Relaxed crystal structures

Tl4SrTe3 (I4/mcm), relaxed in r2SCAN:
{"group": "I4/mcm", "cell": {"a": 9.032, "c": 13.432}, "sites": [["Tl", "16l", 0.1463, 0.6463, 0.16], ["Sr", "4c", 0, 0, 0], ["Te", "4a", 0, 0, 0.25], ["Te", "8h", 0.3346, 0.8346, 0]]}

CuAsTe (Pnma), relaxed in r2SCAN:
{"group": "Pnma", "cell": {"a": 12.34, "b": 4.211, "c": 5.704}, "sites": [["Cu", "4c", 0.1634, 0.25, 0.1126], ["As", "4c", 0.0172, 0.25, 0.3758], ["Te", "4c", 0.165, 0.75, 0.8644]]}

Tl2CaTe2 (R-3m), relaxed in r2SCANh:
{"group": "R-3m", "cell": {"a": 4.619, "c": 28.699}, "sites": [["Ca", "3a", 0, 0, 0], ["Te", "6c", 0, 0, 0.3961], ["Tl", "6c", 0, 0, 0.2079]]}

HgCdTe2 (P213), relaxed in r2SCAN:
{"group": "P2_13", "cell": {"a": 8.006}, "sites": [["Hg", "4a", 0.345, 0.345, 0.345], ["Cd", "4a", 0.6545, 0.6545, 0.6545], ["Te", "4a", 0.1399, 0.1399, 0.1399], ["Te", "4a", 0.8581, 0.8581, 0.8581]]}

Cu3TaTe4 (P-42m), relaxed in r2SCANh:
{"group": "P-42m", "cell": {"a": 5.841, "c": 6.441}, "sites": [["Ta", "1a", 0, 0, 0], ["Cu", "2e", 0.5, 0, 0], ["Cu", "1d", 0.5, 0.5, 0], ["Te", "4n", 0.2487, 0.2487, 0.2553]]}

Cu3TaTe4 (I-4c2), relaxed in r2SCAN:
{"group": "I-4c2", "cell": {"a": 8.23, "c": 12.845}, "sites": [["Ta", "4b", 0, 0, 0], ["Cu", "4d", 0, 0.5, 0], ["Cu", "8h", 0.2676, 0.7676, 0], ["Te", "16i", 0.2497, 0.0168, 0.1283]]}

Cu3VTe4 (I-4c2), relaxed in r2SCAN:
{"group": "I-4c2", "cell": {"a": 8.099, "c": 12.654}, "sites": [["V", "4b", 0, 0, 0], ["Cu", "4d", 0, 0.5, 0], ["Cu", "8h", 0.2635, 0.7635, 0], ["Te", "16i", 0.2419, 0.0123, 0.1276]]}

Cu2CdTiTe4 (P-42m), relaxed in r2SCANh:
{"group": "P-42m", "cell": {"a": 6.024, "c": 6.457}, "sites": [["Ti", "1a", 0, 0, 0], ["Cu", "2e", 0.5, 0, 0], ["Cd", "1d", 0.5, 0.5, 0], ["Te", "4n", 0.2337, 0.2337, 0.259]]}

LiCu5Ta2Te8 (P-4m2), relaxed in r2SCANh:
{"group": "P-4m2", "cell": {"a": 8.347, "c": 6.423}, "sites": [["Li", "1a", 0, 0, 0], ["Cu", "1b", 0.5, 0.5, 0], ["Ta", "2g", 0, 0.5, 0.0066], ["Cu", "4h", 0.2526, 0.2526, 0], ["Te", "4j", 0.2582, 0, 0.2524], ["Te", "4k", 0.2504, 0.5, 0.2559]]}

Li2Cu7V3Te12 (Cmm2), relaxed in r2SCANh:
{"group": "Cmm2", "cell": {"a": 24.736, "b": 8.228, "c": 6.295}, "sites": [["Cu", "2a", 0, 0, 0], ["Li", "4d", 0.3329, 0, 0.0109], ["V", "2b", 0, 0.5, -0.0031], ["V", "4d", 0.1654, 0, 0.0088], ["Cu", "8f", 0.0823, 0.2484, 0.0028], ["Cu", "4c", 0.25, 0.25, 0.009], ["Te", "4d", 0.0849, 0, 0.2562], ["Te", "4d", 0.2433, 0, 0.2631], ["Te", "4d", 0.4228, 0, 0.2549], ["Te", "4e", 0, 0.2592, 0.7478], ["Te", "8f", 0.3333, 0.2653, 0.7547]]}

Li2Cu7NbV2Te12 (Cmm2), relaxed in r2SCAN:
{"group": "Cmm2", "cell": {"a": 24.764, "b": 8.297, "c": 6.324}, "sites": [["Cu", "2a", 0, 0, 0], ["Li", "4d", 0.3315, 0, -0.0103], ["Nb", "2b", 0, 0.5, -0.0144], ["V", "4d", 0.1662, 0, -0.0017], ["Cu", "8f", 0.0831, 0.2464, -0.0066], ["Cu", "4c", 0.25, 0.25, -0.0005], ["Te", "4d", 0.0854, 0, 0.2467], ["Te", "4d", 0.2445, 0, 0.2516], ["Te", "4d", 0.4179, 0, 0.2492], ["Te", "4e", 0, 0.2456, 0.7336], ["Te", "8f", 0.3329, 0.2664, 0.7439]]}
